Relaxed surfaces of WS2O (Pmn21)

Miller indices refer to the conventional cell with roughly a = 3.2 Å, b = 7.7 Å, c = 5.5 Å. A slab's termination, or an adsorbate's site, needn't be the most stable one. Unless it was free, the lattice is the bulk crystal's, which may come from another functional.

A (010) slab (4 O, 8 S and 4 W atoms), relaxed in r2SCAN+rVV10:
16
Lattice="3.2234 0 0 0 5.5539 0 0 0 28.2252" pbc="T T F"
O 0 3.657 7.374
S 1.612 0.959 8.765
S 0 3.7 8.839
W 0 0.018 10.307
W 1.612 2.796 10.34
S 1.612 0.923 11.806
S 0 3.736 11.881
O 1.612 0.875 13.275
O 0 3.652 14.951
S 1.612 0.959 16.345
S 0 3.7 16.419
W 0 0.019 17.885
W 1.612 2.794 17.919
S 1.612 0.923 19.386
S 0 3.736 19.461
O 1.612 0.88 20.851

A (010) slab (6 O, 12 S and 6 W atoms), relaxed in r2SCAN+rVV10 with the first 10 atoms held:
24
Lattice="3.2234 0 0 0 5.5539 0 0 0 35.8109" pbc="T T F"
O 1.612 0.875 13.27
O 0 3.652 14.956
S 1.612 0.96 16.351
S 0 3.701 16.423
W 0 0.019 17.889
W 1.612 2.796 17.922
S 1.612 0.924 19.388
S 0 3.737 19.46
O 1.612 0.875 20.855
O 0 3.652 22.541
O 0 3.657 7.37
S 1.612 0.959 8.76
S 0 3.7 8.836
W 0 0.018 10.302
W 1.612 2.796 10.336
S 1.612 0.923 11.801
S 0 3.737 11.876
S 1.612 0.96 23.935
S 0 3.7 24.01
W 0 0.019 25.475
W 1.612 2.795 25.509
S 1.612 0.923 26.975
S 0 3.736 27.051
O 1.612 0.88 28.441
